Relaxed structures from a DFT study of randomly placed C atoms on Si sites in NiSi (Pnma); 3.1 per 100 lattice sites, or 6% of the Si sites

They can include metastable forms, forms that only their symmetry keeps from distorting, and reference structures, such as a clean host or a free molecule. Many lattices were held, and may come from another functional. Learned potentials proposed many of the starting structures, and made any amorphous part.

A periodic cell (6 C, 96 Ni and 90 Si atoms), relaxed in PBEsol with the lattice free:
192
Lattice="0.0385 6.51 -11.1537 -10.249 -6.5042 -5.5385 -10.2759 6.4926 5.6014" pbc="T T T"
Ni -10.267 -0.776 -14.913
Si -11.881 0.829 -14.298
Si -8.526 2.4 -13.457
Si -13.716 2.452 -13.438
Ni -15.304 4.078 -12.866
Ni -5.068 4.13 -12.871
Ni -10.155 0.842 -12.824
Ni -10.129 4.063 -12.829
Ni -7.607 0.777 -12.194
Ni -7.6 4.092 -12.223
Ni -12.771 0.847 -12.129
Ni -12.71 4.09 -12.149
Si -6.019 2.463 -11.635
Si -11.103 5.723 -11.573
Si -6.121 5.786 -11.631
Si -11.151 -0.778 -11.549
Si -11.1 2.469 -11.491
Si -16.235 5.696 -11.534
Si -9.309 -2.428 -10.665
Si -14.503 0.859 -10.683
Si -14.426 4.092 -10.671
Si -4.215 4.13 -10.673
Si -9.275 0.837 -10.638
Si -9.168 4.158 -10.612
Ni -7.668 2.455 -10.152
Ni -12.861 -0.777 -10.068
Ni -7.715 -0.809 -10.068
Ni -12.842 2.465 -10.069
Ni -12.819 5.709 -10.064
Ni -2.593 5.72 -10.087
Ni -17.85 5.646 -9.906
Ni -7.598 6.064 -9.915
Ni -10.282 -4.071 -9.389
Ni -10.278 -0.793 -9.357
Ni -15.466 2.52 -9.37
Ni -5.169 2.458 -9.43
Ni -5.198 5.806 -9.397
Ni -10.072 2.492 -9.257
Ni -15.505 5.623 -9.338
Ni -10.219 5.726 -9.35
C -6.434 7.353 -8.96
Si -6.793 4.113 -8.875
Si -11.873 -2.433 -8.793
Si -11.861 0.859 -8.778
Si -6.779 0.857 -8.825
C -16.841 4.101 -8.81
Si -11.854 4.084 -8.766
Si -1.637 4.091 -8.799
Si -11.875 7.334 -8.757
C -17.198 7.068 -8.564
Si -13.727 -0.807 -7.883
Si -8.579 -0.756 -7.852
Si -3.471 2.447 -7.911
Si -13.755 2.457 -7.887
Si -18.797 5.691 -7.866
Si -13.788 5.706 -7.886
Si -3.514 5.725 -7.881
Si -8.549 5.683 -7.776
Si -13.792 8.917 -7.843
Si -8.541 8.929 -7.836
C -8.88 2.444 -7.727
Ni -15.557 7.32 -7.467
Ni -15.501 4.061 -7.385
Ni -5.272 7.332 -7.407
Ni -10.169 -2.437 -7.278
Ni -15.353 0.786 -7.294
Ni -5.078 0.831 -7.334
Ni -10.168 0.933 -7.278
Ni -10.15 3.985 -7.267
Ni -5.109 4.058 -7.332
Ni -10.168 10.558 -7.262
Ni -10.161 7.322 -7.24
Ni -7.749 1.101 -6.729
Ni -7.744 3.751 -6.742
Ni -7.622 -2.452 -6.603
Ni -12.737 -2.444 -6.592
Ni -12.763 0.831 -6.578
Ni -17.907 4.081 -6.564
Ni -12.778 4.076 -6.584
Ni -2.511 4.092 -6.615
Ni -12.756 7.293 -6.581
Ni -12.777 10.566 -6.562
Ni -7.62 10.645 -6.591
Ni -7.664 7.35 -6.489
Si -6.119 -0.75 -6.094
Si -6.146 5.641 -6.068
Si -11.131 -4.072 -5.986
Si -11.138 -0.795 -6.011
Si -16.318 2.423 -6.006
Si -6.002 2.43 -5.973
Si -16.297 5.684 -5.985
Si -11.136 5.664 -5.987
Si -11.161 8.943 -5.964
Si -6.072 8.985 -6.027
Si -11.164 12.188 -5.976
Si -11.185 2.455 -5.886
Si -9.3 -5.744 -5.095
Si -14.442 -2.463 -5.088
Si -9.244 -2.519 -5.05
Si -14.474 0.785 -5.102
Si -9.331 0.812 -5.082
Si -4.203 0.751 -5.11
Si -9.303 4.037 -5.075
Si -14.495 4.053 -5.128
Si -4.212 4.09 -5.13
Si -14.479 7.313 -5.145
Si -9.325 10.619 -5.079
Si -9.277 7.367 -4.998
Ni -2.596 2.432 -4.552
Ni -12.841 -4.07 -4.493
Ni -12.835 -0.821 -4.497
Ni -7.731 -0.809 -4.537
Ni -17.993 2.422 -4.475
Ni -12.895 2.447 -4.458
Ni -12.854 5.646 -4.486
Ni -7.743 5.657 -4.481
Ni -12.886 8.943 -4.502
Ni -7.725 2.386 -4.45
Ni -7.618 9.247 -4.359
Ni -7.53 -4.479 -4.31
Ni -5.071 -1.1 -3.998
Ni -5.187 5.718 -3.855
Ni -10.272 -4.11 -3.785
Ni -15.437 -0.85 -3.818
Ni -10.276 -0.834 -3.804
Ni -15.443 2.421 -3.822
Ni -5.161 2.433 -3.832
Ni -15.432 5.702 -3.819
Ni -10.287 5.666 -3.785
Ni -10.289 8.975 -3.774
Ni -10.145 2.431 -3.69
Si -6.822 -2.511 -3.275
Si -6.668 0.732 -3.294
Si -1.624 0.77 -3.301
Si -6.807 7.359 -3.263
Si -11.862 -2.454 -3.187
Si -17.027 0.784 -3.205
Si -11.879 0.818 -3.184
Si -6.763 4.032 -3.249
Si -17.029 4.057 -3.198
Si -11.905 7.308 -3.214
Si -11.891 4.032 -3.127
Si -3.471 -0.833 -2.359
Si -3.459 2.439 -2.362
Si -13.736 -0.818 -2.317
Si -8.579 -0.754 -2.302
Si -18.869 2.394 -2.276
Si -13.778 2.426 -2.279
C -8.744 2.429 -2.329
Si -8.584 5.612 -2.263
Si -13.764 5.665 -2.295
Si -8.607 8.97 -2.278
Ni -5.049 0.776 -1.774
Ni -5.078 4.061 -1.756
Ni -15.34 0.788 -1.706
Ni -10.161 0.906 -1.719
Ni -10.131 3.927 -1.715
Ni -15.388 4.062 -1.692
Ni -10.206 7.278 -1.723
Ni -10.197 10.603 -1.713
Ni -7.731 1.101 -1.197
Ni -7.72 3.735 -1.156
Ni -2.483 0.811 -1.082
Ni -17.89 0.731 -0.994
Ni -12.807 0.793 -0.975
Ni -12.772 7.289 -1.019
Ni -7.657 7.304 -1.038
Ni -12.962 4.037 -0.893
Si -11.178 5.596 -0.47
Si -6.114 5.619 -0.491
Si -11.175 8.936 -0.456
Si -16.329 2.41 -0.415
Si -11.229 2.445 -0.368
Si -5.98 2.41 -0.44
Si -9.367 0.847 0.449
Si -4.172 0.808 0.399
Si -9.258 3.948 0.496
Si -9.35 7.285 0.463
Si -14.524 0.836 0.588
C -14.21 4.06 0.57
Ni -12.898 5.574 1.048
Ni -7.749 5.65 1.033
Ni -12.916 2.494 1.1
Ni -7.624 2.162 1.202
Ni -15.277 2.797 1.599
Ni -10.304 5.612 1.73
Ni -10.298 2.425 1.827
Ni -5.198 2.357 1.756
Si -6.795 4.014 2.327
Si -11.904 4.033 2.435
Si -8.627 5.668 3.213
Ni -10.229 7.275 3.842

A periodic cell (6 C, 96 Ni and 90 Si atoms), relaxed in PBEsol with the lattice free:
192
Lattice="-0.0041 -0.0138 -11.0802 -10.1602 -9.9303 -0.0156 -10.1731 9.9438 0.008" pbc="T T T"
Si -19.261 0.801 -10.685
Si -14.35 -5.763 -10.614
Si -9.255 -5.815 -10.61
Si -9.216 -2.509 -10.602
Si -4.182 -2.515 -10.611
Si -14.371 -2.428 -10.608
Si -14.397 0.753 -10.614
Si -9.25 0.819 -10.603
Si -4.163 0.844 -10.611
Si -14.354 4.104 -10.615
Si -9.252 4.149 -10.611
Si -9.223 7.503 -10.598
Ni -17.567 -0.832 -10.208
Ni -12.732 -7.425 -10.063
Ni -12.75 -0.855 -10.079
Ni -12.777 2.45 -10.056
Ni -7.661 5.828 -10.051
Ni -7.659 -7.429 -9.978
Ni -7.652 -4.191 -10.021
Ni -12.774 -4.128 -10
Ni -7.656 -0.828 -10.05
Ni -2.621 -0.839 -10.025
Ni -7.668 2.497 -10.037
Ni -12.754 5.787 -10.035
Ni -10.187 -7.51 -9.39
Ni -5.124 -0.834 -9.356
Ni -10.22 2.478 -9.351
Ni -10.224 5.803 -9.368
Ni -5.119 -4.187 -9.336
Ni -10.216 -4.125 -9.338
Ni -10.221 -0.866 -9.349
Ni -15.301 2.458 -9.338
Ni -5.121 2.503 -9.341
Ni -10.211 9.154 -9.341
Ni -15.134 -4.095 -9.226
Ni -15.108 -0.847 -9.145
Si -11.758 -5.785 -8.815
Si -16.809 -2.476 -8.802
Si -11.865 -2.486 -8.77
Si -6.692 -2.501 -8.791
Si -16.839 0.8 -8.79
Si -11.801 0.783 -8.841
Si -6.7 0.836 -8.784
Si -1.657 0.834 -8.774
Si -11.817 4.116 -8.781
Si -6.687 4.176 -8.783
Si -11.794 7.46 -8.766
Si -6.721 -5.819 -8.675
C -13.666 -4.018 -7.932
Si -18.659 -0.821 -7.913
Si -8.552 5.79 -7.862
Si -8.553 -7.455 -7.821
Si -8.505 -4.147 -7.828
Si -8.519 -0.84 -7.849
Si -3.462 -0.835 -7.818
Si -13.603 2.39 -7.816
Si -8.541 2.478 -7.837
Si -3.44 2.552 -7.809
Si -13.609 5.771 -7.813
C -13.857 -0.912 -7.734
Ni -10.12 -9.105 -7.284
Ni -10.122 -2.501 -7.295
Ni -5.028 -2.523 -7.255
Ni -10.147 0.781 -7.288
Ni -5.021 0.845 -7.27
Ni -10.139 4.117 -7.268
Ni -4.998 4.238 -7.275
Ni -10.106 7.479 -7.259
Ni -10.13 -5.723 -7.235
Ni -15.155 -2.45 -7.24
Ni -15.176 0.732 -7.244
Ni -15.191 4.091 -7.226
Ni -12.755 0.459 -6.754
Ni -12.747 -5.488 -6.741
Ni -12.805 -2.446 -6.712
Ni -17.745 -2.489 -6.634
Ni -7.556 -2.491 -6.575
Ni -17.763 0.814 -6.583
Ni -7.561 0.828 -6.583
Ni -2.493 0.845 -6.575
Ni -12.661 4.094 -6.567
Ni -7.589 4.153 -6.58
Ni -12.656 7.455 -6.556
Ni -7.775 -5.856 -6.382
Si -11.148 -7.36 -6.099
Si -6.02 -4.203 -6.007
Si -11.094 -4.073 -6.006
Si -11.051 -0.904 -5.998
Si -5.973 -0.833 -6.019
Si -0.89 -0.824 -5.987
Si -16.184 2.425 -6.001
Si -11.148 2.397 -6.046
Si -5.976 2.533 -6.045
Si -11.074 5.796 -6.009
Si -6.014 5.829 -5.994
Si -16.283 -0.826 -5.911
C -9.34 -5.64 -5.261
Si -9.343 -8.987 -5.081
Si -14.328 -5.722 -5.097
Si -14.268 0.773 -5.122
Si -9.255 0.824 -5.09
Si -4.175 0.849 -5.064
Si -9.283 4.13 -5.07
Si -9.231 -2.525 -5.047
Si -4.168 -2.51 -5.047
Si -14.405 -2.431 -5.032
Si -14.355 4.056 -5.023
Si -9.191 7.521 -5.039
Ni -7.699 -4.228 -4.505
Ni -12.787 -4.059 -4.512
Ni -12.744 -0.907 -4.5
Ni -7.661 -0.829 -4.507
Ni -2.574 -0.8 -4.5
Ni -12.767 2.449 -4.476
Ni -7.667 2.497 -4.515
Ni -2.6 2.532 -4.517
Ni -12.76 5.775 -4.494
Ni -7.699 5.803 -4.5
Ni -17.691 2.129 -4.307
Ni -17.841 -0.434 -4.116
Ni -10.066 -7.036 -4.045
Ni -10.123 -4.371 -3.931
Ni -5.139 -4.203 -3.81
Ni -15.342 -4.092 -3.782
Ni -10.195 -0.841 -3.81
Ni -5.128 -0.83 -3.813
Ni -15.368 -0.695 -3.774
Ni -10.229 2.46 -3.816
Ni -5.128 2.531 -3.825
Ni -10.211 5.818 -3.806
Ni -15.314 2.258 -3.742
Ni -10.151 9.135 -3.745
Si -6.712 -5.922 -3.279
Si -6.709 -2.528 -3.283
Si -16.919 -2.405 -3.345
Si -6.702 0.846 -3.255
Si -1.56 0.917 -3.289
Si -11.856 -5.746 -3.229
Si -11.725 -2.539 -3.227
C -16.653 0.818 -3.217
Si -11.799 0.792 -3.226
Si -11.796 4.129 -3.235
Si -6.734 4.157 -3.226
Si -11.807 7.462 -3.246
C -19.004 -0.845 -2.365
Si -8.577 -7.487 -2.279
Si -8.489 -4.193 -2.316
Si -13.677 -4.061 -2.285
Si -13.585 -0.831 -2.32
Si -8.512 -0.839 -2.302
Si -3.436 -0.816 -2.313
Si -8.536 2.501 -2.3
Si -3.453 2.508 -2.302
Si -13.635 5.783 -2.289
Si -8.533 5.874 -2.266
Si -13.645 2.428 -2.249
Ni -10.065 -9.214 -1.77
Ni -10.084 7.586 -1.753
Ni -10.112 -5.769 -1.729
Ni -10.071 -2.54 -1.736
Ni -5.036 -2.498 -1.742
Ni -15.407 0.606 -1.685
Ni -10.097 0.815 -1.728
Ni -5.022 0.848 -1.741
Ni -15.212 4.084 -1.732
Ni -10.113 4.162 -1.731
Ni -5.045 4.193 -1.708
Ni -15.351 -2.185 -1.633
Ni -17.81 0.385 -1.462
Ni -17.814 -2.156 -1.21
Ni -7.556 -2.506 -1.055
Ni -2.473 0.844 -1.052
Ni -12.663 -5.763 -1.048
Ni -7.557 -5.849 -1.026
Ni -12.664 -2.483 -1.039
Ni -12.667 0.808 -1.024
Ni -7.565 0.839 -1.045
Ni -12.658 4.136 -1.036
Ni -7.568 4.188 -1.034
Ni -12.664 7.465 -1.036
C -16.426 -0.821 -0.705
Si -11.038 -7.474 -0.515
Si -5.983 -4.179 -0.478
Si -16.18 -4.014 -0.514
Si -11.054 -0.855 -0.476
Si -5.98 -0.825 -0.489
Si -16.233 2.385 -0.493
Si -11.071 2.478 -0.477
Si -5.989 2.51 -0.47
Si -11.066 5.846 -0.5
Si -11.085 -4.128 -0.431
Si -0.928 -0.818 -0.407

A periodic cell (6 C, 96 Ni and 90 Si atoms), relaxed in PBEsol with the lattice free:
192
Lattice="5.1428 0.0023 -11.1471 10.2304 6.5177 5.547 5.1251 -13.0466 -0.0052" pbc="T T T"
Si 6.074 -2.438 -10.686
Ni 7.66 -7.373 -10.112
Ni 7.686 -4.114 -10.113
Ni 7.628 -0.773 -10.086
Ni 10.302 -10.287 -9.525
Ni 10.304 -7.629 -9.504
Ni 10.216 -4.092 -9.423
Ni 5.086 -0.807 -9.387
Si 13.802 -9.004 -8.759
Si 8.683 -5.789 -8.842
Si 8.622 -2.44 -8.834
Si 8.631 0.89 -8.835
Si 8.546 -8.961 -8.715
Si 11.908 -10.57 -7.919
Si 11.906 -7.398 -7.881
Si 6.735 -7.335 -7.907
Si 6.821 -4.092 -7.92
Si 11.882 -4.11 -7.914
Si 6.791 -0.795 -7.883
Si 11.923 -0.766 -7.889
C 11.627 2.441 -7.758
Ni 15.515 -9.061 -7.307
Ni 10.28 -8.996 -7.259
Ni 10.305 -5.792 -7.298
Ni 15.431 -5.734 -7.344
Ni 5.198 -2.435 -7.299
Ni 10.315 -2.44 -7.327
Ni 5.19 0.859 -7.276
Ni 10.348 0.922 -7.327
Ni 12.769 1.102 -6.78
Ni 12.785 3.768 -6.79
Ni 12.895 -9.002 -6.596
Ni 7.742 -5.743 -6.61
Ni 12.871 -5.729 -6.643
Ni 7.765 -2.467 -6.635
Ni 12.851 -2.463 -6.64
Ni 7.751 0.871 -6.63
Ni 7.587 -8.973 -6.523
Si 14.466 -4.084 -6.063
Si 9.353 -0.779 -6.084
Si 14.373 -0.756 -6.101
Si 9.24 -10.642 -6.01
Si 14.514 -7.376 -6.042
Si 9.349 -4.107 -6.041
Si 14.525 2.442 -6.035
Si 14.337 5.637 -6.038
Si 9.327 -7.377 -5.935
Si 4.308 -0.797 -5.933
Si 9.351 2.454 -5.949
C 6.219 -8.965 -5.153
Si 16.314 -5.68 -5.164
Si 16.267 -2.446 -5.171
Si 16.31 0.786 -5.181
Si 11.175 -8.975 -5.109
Si 6.024 -5.765 -5.094
Si 11.201 -5.753 -5.101
Si 11.168 -2.47 -5.124
Si 6.097 -2.439 -5.093
Si 11.195 0.837 -5.108
Si 6.087 0.857 -5.079
Si 11.248 4.064 -5.106
Ni 12.829 -7.364 -4.583
Ni 17.91 -4.036 -4.563
Ni 7.695 -0.797 -4.596
Ni 7.588 -10.452 -4.507
Ni 7.576 -7.487 -4.528
Ni 7.644 -4.128 -4.535
Ni 12.783 -4.106 -4.54
Ni 2.547 -0.772 -4.501
Ni 12.76 -0.825 -4.54
Ni 12.798 2.439 -4.528
Ni 7.648 2.483 -4.496
Ni 17.898 -7.266 -4.446
Ni 5.154 -7.637 -4.018
Ni 15.331 -4.098 -3.852
Ni 10.21 -0.811 -3.855
Ni 15.303 -0.813 -3.882
Ni 15.347 2.428 -3.857
Ni 10.209 -10.575 -3.786
Ni 15.485 -7.336 -3.796
Ni 5.091 -4.074 -3.835
Ni 10.199 -4.118 -3.839
Ni 10.222 2.47 -3.794
Ni 10.39 -7.371 -3.692
Ni 5.267 -0.778 -3.702
Si 13.761 -8.914 -3.254
Si 8.59 -5.794 -3.275
Si 13.75 -5.77 -3.276
Si 18.983 -5.593 -3.325
Si 8.592 -2.436 -3.306
Si 8.598 0.8 -3.275
Si 13.747 4.096 -3.278
Si 13.743 -2.471 -3.243
Si 3.51 -2.427 -3.245
Si 13.718 0.805 -3.243
Si 3.477 0.884 -3.227
Si 8.618 -8.962 -3.099
C 16.886 -7.34 -2.393
Si 6.667 -10.591 -2.339
Si 6.736 -7.383 -2.344
Si 11.897 -4.165 -2.33
Si 17.035 -4.155 -2.337
Si 6.781 -4.04 -2.311
Si 1.681 -0.801 -2.325
Si 11.886 -0.832 -2.325
Si 6.817 2.46 -2.269
Si 11.932 2.52 -2.303
C 11.622 -7.36 -2.203
C 6.464 -0.782 -2.179
Ni 5.115 -8.952 -1.797
Ni 15.514 -5.865 -1.826
Ni 5.181 -5.739 -1.752
Ni 10.281 -2.485 -1.794
Ni 10.295 0.849 -1.781
Ni 15.417 0.849 -1.765
Ni 10.374 4.235 -1.793
Ni 10.367 -8.902 -1.714
Ni 10.276 -5.817 -1.75
Ni 15.417 -2.529 -1.718
Ni 5.203 -2.348 -1.747
Ni 5.194 0.785 -1.727
Ni 12.772 -8.691 -1.176
Ni 12.706 -6.021 -1.191
Ni 17.931 -6.004 -1.244
Ni 7.602 -2.142 -1.207
Ni 7.618 0.557 -1.196
Ni 12.797 4.384 -1.192
Ni 7.698 -5.737 -1.06
Ni 12.875 -2.502 -1.073
Ni 12.864 0.833 -1.067
Ni 2.621 -2.45 -1.039
Ni 2.582 0.87 -1.024
Ni 7.516 -8.998 -0.909
Si 14.364 -4.261 -0.627
Si 14.452 -0.841 -0.554
Si 9.275 2.528 -0.632
Si 4.213 -7.371 -0.468
Si 4.24 -4.068 -0.487
Si 9.237 -4.062 -0.546
Si 9.37 -0.815 -0.492
Si 14.412 2.506 -0.495
Si 9.338 -10.564 -0.433
Si 9.257 -7.387 -0.408
Si 14.479 -7.318 -0.394
Si 4.169 -0.782 -0.414
Si 11.095 -5.732 0.434
Si 16.316 -5.669 0.422
Si 11.158 -2.476 0.399
Si 11.151 0.83 0.398
Si 11.19 4.11 0.419
Si 6.003 -12.175 0.504
Si 11.199 -8.947 0.472
Si 6.027 -5.779 0.489
Si 6.029 -2.417 0.461
Si 6.063 0.827 0.461
C 6.254 -8.974 0.564
Ni 7.686 2.458 0.886
Ni 7.594 -10.506 1.035
Ni 12.749 -4.162 0.957
Ni 7.609 -4.081 1.015
Ni 7.635 -0.811 1.032
Ni 12.763 -0.822 0.969
Ni 12.756 2.456 1.008
Ni 7.571 -7.476 1.058
Ni 12.752 -7.282 1.062
Ni 15.398 -3.784 1.457
Ni 15.319 -7.332 1.74
Ni 10.15 -4.078 1.692
Ni 10.181 -0.815 1.689
Ni 10.185 2.467 1.668
Ni 10.198 -7.358 1.774
Ni 5.068 -0.778 1.762
Ni 5.294 2.46 1.856
Si 13.789 0.755 2.241
Si 8.57 -5.749 2.295
Si 13.806 -5.636 2.294
Si 13.645 -2.482 2.267
Si 8.565 -2.449 2.309
Si 8.574 0.868 2.25
Si 8.578 4.049 2.256
Si 11.849 -4.092 3.179
Si 11.888 -0.803 3.171
Si 11.87 2.452 3.196
Si 11.935 -7.371 3.267
Ni 10.264 -2.418 3.788
Ni 10.271 0.808 3.762
Ni 10.263 4.103 3.803
Ni 15.397 -5.774 3.853
Ni 12.865 -5.67 4.498
Ni 12.835 -2.458 4.474
Ni 12.869 0.81 4.469
Si 14.47 -4.042 5.059
